Relaxed structures: P63mc AlN(10-10) on Pmc21 AlGaN2(010) [wurtzite (10-10)]

1 cell of AlN(10-10) on 1 of AlGaN2(010), with [1-210] along [100]; the film is strained by +2.3% and +1.3% in the plane and −0.9% along its normal. The learned potential PET-MAD placed the film on the substrate, for up to three pairs of terminations. DFT then relaxed up to 6 Å on each side of the interface, with the rest of the substrate held and the rest of the film rigid, and the same atoms of each slab alone.

The strained slab of P63mc AlN(10-10) alone (14 Al and 14 N atoms), relaxed in r2SCAN+rVV10:
28
Lattice="3.1415 0 0 0 5.0877 0 0 0 30.24" pbc="T T F"
N 0.001 1.872 6.776
Al 0.001 0.114 6.951
Al 1.572 2.494 7.493
N 1.572 4.424 7.546
Al 1.572 0.002 9.389
N 1.572 1.911 9.371
Al 0.001 2.519 10.221
N 0.001 4.452 10.221
N 0.001 1.914 12.024
Al 0.001 5.078 12.016
Al 1.571 2.534 12.898
N 1.572 4.457 12.89
N 1.572 1.914 14.686
Al 1.572 5.078 14.679
Al 0.001 2.534 15.56
N 0.001 4.457 15.552
N 0.001 1.914 17.349
Al 0.001 5.078 17.341
Al 1.571 2.534 18.223
N 1.572 4.457 18.215
N 1.571 1.905 20.017
Al 1.571 5.061 20.01
Al 0.001 2.545 20.84
N 0.001 4.453 20.864
N 0 1.88 22.696
Al 0 5.038 22.737
Al 1.571 2.657 23.284
N 1.57 4.415 23.457
